Relaxed structures: Im-3m Li(110) on P-3m1 Co2AlSi2(11-20)

18 cells of Li(110) on 5 of Co2AlSi2(11-20), with [3-3-5] along [1-10-2]; the film is strained by +1.1% and −0.8% in the plane and +0.3% along its normal. The learned potential PET-MAD placed the film on the substrate, for up to three pairs of terminations. DFT then relaxed up to 6 Å on each side of the interface, with the rest of the substrate held and the rest of the film rigid, and the same atoms of each slab alone.

The interface (Al30Co60Li90Si60), relaxed in r2SCAN+rVV10:
240
Lattice="-9.161 6.7271 0 -4.5805 -13.4541 0 0 0 35.84" pbc="T T F"
Al -9.146 -10.091 7.026
Al -4.566 -10.091 7.026
Al -9.146 -3.364 7.026
Al -4.566 -3.364 7.026
Al -9.146 3.363 7.026
Co -5.28 -12.347 7.221
Si -10.773 -7.787 7.236
Co -8.457 -7.828 7.223
Si -6.193 -7.787 7.236
Co -3.877 -7.828 7.223
Si -12.126 -5.664 7.235
Si -7.545 -5.664 7.235
Si -2.965 -5.664 7.235
Co -9.86 -5.62 7.221
Co -5.28 -5.62 7.221
Si -10.773 -1.06 7.236
Co -8.457 -1.101 7.223
Si -6.193 -1.059 7.236
Co -3.877 -1.101 7.223
Si -1.612 -1.06 7.236
Co -9.86 1.107 7.221
Si -7.545 1.063 7.235
Co -5.28 1.107 7.221
Si -2.965 1.063 7.235
Co -8.457 5.627 7.223
Si -6.159 -11.209 9.058
Co -3.832 -11.193 9.128
Co -9.909 -8.99 9.125
Si -7.581 -8.969 9.059
Co -5.329 -8.99 9.125
Al -9.161 -6.726 9.135
Al -4.581 -6.726 9.135
Si -10.739 -4.482 9.058
Co -8.412 -4.466 9.128
Si -6.159 -4.482 9.058
Co -3.832 -4.466 9.128
Si -1.578 -4.482 9.058
Co -9.909 -2.263 9.125
Co -5.329 -2.263 9.125
Si -12.162 -2.242 9.059
Si -7.581 -2.242 9.059
Si -3.001 -2.242 9.059
Al -9.161 0.001 9.135
Al -4.581 0.001 9.135
Al 0 0.001 9.135
Si -6.159 2.245 9.058
Co -8.412 2.261 9.128
Co -3.832 2.261 9.128
Co -9.909 4.465 9.125
Si -7.581 4.485 9.059
Si -10.754 -7.861 11.038
Si -6.174 -7.861 11.038
Si -12.148 -5.592 11.037
Si -7.567 -5.592 11.037
Si -2.987 -5.592 11.037
Si -10.754 -1.134 11.038
Si -6.174 -1.134 11.038
Si -1.593 -1.134 11.038
Si -7.567 1.135 11.037
Si -2.987 1.135 11.037
Co -5.324 -12.334 11.059
Al -4.581 -10.09 11.053
Co -8.418 -7.849 11.059
Co -3.837 -7.849 11.059
Co -9.904 -5.607 11.059
Co -5.324 -5.607 11.059
Al -9.162 -3.363 11.053
Al -4.581 -3.363 11.053
Co -8.418 -1.122 11.059
Co -3.837 -1.122 11.059
Co -9.904 1.12 11.059
Co -5.324 1.12 11.059
Al -9.162 3.364 11.053
Al -4.581 3.364 11.053
Co -8.418 5.605 11.059
Si -6.179 -11.22 12.989
Co -3.841 -11.217 12.997
Co -9.901 -8.966 12.994
Si -7.562 -8.964 12.987
Co -5.321 -8.969 12.995
Al -9.159 -6.727 12.99
Al -4.586 -6.725 12.984
Si -10.761 -4.488 12.99
Co -8.425 -4.486 13
Si -6.182 -4.487 12.99
Co -3.842 -4.483 13.002
Si -1.599 -4.488 12.988
Si -12.143 -2.241 12.983
Co -9.897 -2.241 13
Si -7.561 -2.241 12.991
Co -5.32 -2.242 13.005
Si -2.982 -2.241 12.993
Al -9.158 -0.003 12.985
Al -4.574 -0.004 12.989
Al -0.002 -0.001 12.991
Co -8.422 2.237 12.998
Si -6.178 2.236 12.987
Co -3.841 2.238 12.996
Co -9.899 4.485 13
Si -7.562 4.484 12.989
Co -5.322 -12.347 14.942
Al -9.149 -10.082 14.917
Al -4.595 -10.104 14.924
Si -10.744 -7.841 14.948
Co -8.421 -7.838 14.938
Si -6.168 -7.847 14.945
Co -3.837 -7.837 14.917
Co -9.904 -5.611 14.939
Si -7.578 -5.616 14.947
Co -5.324 -5.609 14.933
Si -2.999 -5.62 14.936
Al -9.168 -3.364 14.94
Al -4.59 -3.359 14.948
Si -10.741 -1.115 14.934
Co -8.422 -1.116 14.945
Co -3.842 -1.115 14.948
Si -1.584 -1.114 14.949
Co -9.894 1.107 14.935
Si -7.579 1.104 14.937
Co -5.318 1.101 14.933
Al -9.153 3.357 14.935
Co -8.421 5.605 14.939
Si -12.162 -5.615 14.952
Si -6.158 -1.112 14.959
Si -2.991 1.123 14.955
Si -1.585 -4.472 16.739
Si -12.149 -2.279 16.708
Si -2.992 -2.308 16.75
Si -6.174 2.279 16.699
Si -6.182 -11.164 16.833
Si -7.555 -9.017 16.812
Co -5.296 -8.981 16.846
Si -10.763 -4.452 16.776
Si -6.168 -4.432 16.763
Si -7.574 -2.263 16.753
Si -7.563 4.435 16.772
Co -3.857 -11.207 16.903
Co -9.894 -8.977 16.887
Al -9.166 -6.723 16.949
Al -4.619 -6.738 16.95
Co -8.413 -4.472 16.892
Co -3.835 -4.5 16.89
Co -9.91 -2.27 16.923
Co -8.412 2.254 16.913
Co -3.866 2.272 16.857
Co -9.908 4.455 16.896
Al -9.154 6.71 16.946
Co -5.311 -2.243 16.953
Al -9.194 -0.003 16.957
Al -4.507 0.006 16.986
Li -6.815 0.113 18.459
Li -11.427 -6.817 18.597
Li -2.436 -6.794 18.611
Li -6.961 -6.429 18.558
Li -2.131 -0.493 18.607
Li -2.302 -3.483 18.927
Li -11.766 -3.26 18.984
Li -7 -3.293 18.968
Li -6.549 3.214 18.982
Li -4.732 -11.902 19.234
Li -5.646 -9.064 19.205
Li -8.901 -8.475 19.189
Li -4.698 -4.895 19.183
Li -9.389 -4.771 19.172
Li -9.225 -1.629 19.246
Li -9.155 1.683 19.217
Li -3.507 2.071 19.204
Li -8.949 4.683 19.19
Li -4.613 -1.704 19.482
Li -6.921 -0.805 21.549
Li -10.781 -8.334 21.583
Li -5.593 -7.212 21.574
Li -8.38 -6.192 21.578
Li -3.173 -5.252 21.639
Li -11.409 -5.097 21.607
Li -2.088 -2.582 21.644
Li -11.973 -1.821 21.624
Li -2.77 0.481 21.645
Li -5.576 1.88 21.596
Li -6.083 -3.917 21.726
Li -9.724 0.263 21.691
Li -8.392 2.953 21.737
Li -9.05 6.249 21.657
Li -5.131 -10.693 21.814
Li -7.809 -9.505 21.751
Li -9.098 -3.007 21.758
Li -4.509 -12.351 24.157
Li -7.309 -11.23 24.157
Li -5.273 -8.988 24.157
Li -8.072 -7.867 24.157
Li -10.871 -6.745 24.157
Li -3.237 -6.745 24.157
Li -6.036 -5.624 24.157
Li -8.835 -4.503 24.157
Li -11.635 -3.382 24.157
Li -4 -3.382 24.157
Li -6.8 -2.261 24.157
Li -9.599 -1.14 24.157
Li -1.965 -1.14 24.157
Li -4.764 -0.018 24.157
Li -7.563 1.103 24.157
Li -10.362 2.224 24.157
Li -5.527 3.345 24.157
Li -8.326 4.466 24.157
Li -4.891 -10.667 26.579
Li -7.69 -9.546 26.579
Li -10.489 -8.425 26.579
Li -5.654 -7.304 26.579
Li -8.454 -6.183 26.579
Li -11.253 -5.062 26.579
Li -3.619 -5.061 26.579
Li -6.418 -3.94 26.579
Li -9.217 -2.819 26.579
Li -1.583 -2.819 26.579
Li -12.016 -1.698 26.579
Li -4.382 -1.698 26.579
Li -7.181 -0.577 26.579
Li -9.98 0.544 26.579
Li -2.346 0.544 26.579
Li -5.145 1.665 26.579
Li -7.945 2.787 26.579
Li -8.708 6.15 26.579
Li -4.513 -12.35 28.947
Li -7.312 -11.228 28.947
Li -5.277 -8.986 28.947
Li -8.076 -7.865 28.947
Li -10.875 -6.744 28.947
Li -3.241 -6.744 28.947
Li -6.04 -5.622 28.947
Li -8.839 -4.501 28.947
Li -11.638 -3.38 28.947
Li -4.004 -3.38 28.947
Li -6.803 -2.259 28.947
Li -9.603 -1.138 28.947
Li -1.969 -1.138 28.947
Li -4.768 -0.017 28.947
Li -7.567 1.105 28.947
Li -10.366 2.226 28.947
Li -5.531 3.347 28.947
Li -8.33 4.468 28.947

The strained slab of Im-3m Li(110) alone (Li90), relaxed in r2SCAN+rVV10:
90
Lattice="-9.161 6.7271 0 -4.5805 -13.4541 0 0 0 23.04" pbc="T T F"
Li -7.385 -11.268 6.74
Li -8.154 -7.912 6.739
Li -10.952 -6.787 6.733
Li -3.332 -6.774 6.733
Li -6.128 -5.657 6.743
Li -8.926 -4.54 6.746
Li -11.723 -3.419 6.725
Li -4.094 -3.411 6.734
Li -9.693 -1.178 6.746
Li -2.053 -1.177 6.738
Li -4.854 -0.051 6.727
Li -7.664 1.067 6.74
Li -5.62 3.305 6.729
Li -8.416 4.436 6.742
Li -4.593 -12.387 6.751
Li -5.353 -9.023 6.754
Li -6.895 -2.295 6.752
Li -10.454 2.189 6.754
Li -4.906 -10.698 9.12
Li -7.697 -9.572 9.114
Li -10.499 -8.456 9.106
Li -2.88 -8.454 9.103
Li -5.676 -7.319 9.116
Li -8.474 -6.211 9.111
Li -11.265 -5.081 9.105
Li -3.643 -5.081 9.113
Li -6.441 -3.966 9.117
Li -9.23 -2.834 9.116
Li -1.601 -2.838 9.114
Li -4.413 -1.723 9.108
Li -7.183 -0.594 9.11
Li -10.002 0.517 9.115
Li -2.358 0.511 9.111
Li -5.153 1.644 9.105
Li -7.961 2.76 9.103
Li -8.713 6.126 9.114
Li -4.501 -12.371 11.525
Li -7.3 -11.25 11.525
Li -5.265 -9.007 11.525
Li -8.064 -7.886 11.525
Li -10.863 -6.765 11.525
Li -3.229 -6.765 11.525
Li -6.028 -5.644 11.525
Li -8.827 -4.523 11.525
Li -11.626 -3.401 11.525
Li -3.992 -3.401 11.525
Li -6.791 -2.28 11.525
Li -9.591 -1.159 11.525
Li -1.956 -1.159 11.525
Li -4.756 -0.038 11.525
Li -7.555 1.083 11.525
Li -10.354 2.205 11.525
Li -5.519 3.326 11.525
Li -8.318 4.447 11.525
Li -4.883 -10.687 13.947
Li -7.682 -9.566 13.947
Li -10.481 -8.445 13.947
Li -5.646 -7.323 13.947
Li -8.445 -6.202 13.947
Li -11.245 -5.081 13.947
Li -3.61 -5.081 13.947
Li -6.41 -3.96 13.947
Li -9.209 -2.839 13.947
Li -1.575 -2.839 13.947
Li -12.008 -1.718 13.947
Li -4.374 -1.718 13.947
Li -7.173 -0.596 13.947
Li -9.972 0.525 13.947
Li -2.338 0.525 13.947
Li -5.137 1.646 13.947
Li -7.936 2.767 13.947
Li -8.7 6.131 13.947
Li -4.505 -12.369 16.315
Li -7.304 -11.248 16.315
Li -5.268 -9.005 16.315
Li -8.068 -7.884 16.315
Li -10.867 -6.763 16.315
Li -3.233 -6.763 16.315
Li -6.032 -5.642 16.315
Li -8.831 -4.521 16.315
Li -11.63 -3.4 16.315
Li -3.996 -3.4 16.315
Li -6.795 -2.278 16.315
Li -9.594 -1.157 16.315
Li -1.96 -1.157 16.315
Li -4.76 -0.036 16.315
Li -7.559 1.085 16.315
Li -10.358 2.206 16.315
Li -5.523 3.327 16.315
Li -8.322 4.449 16.315
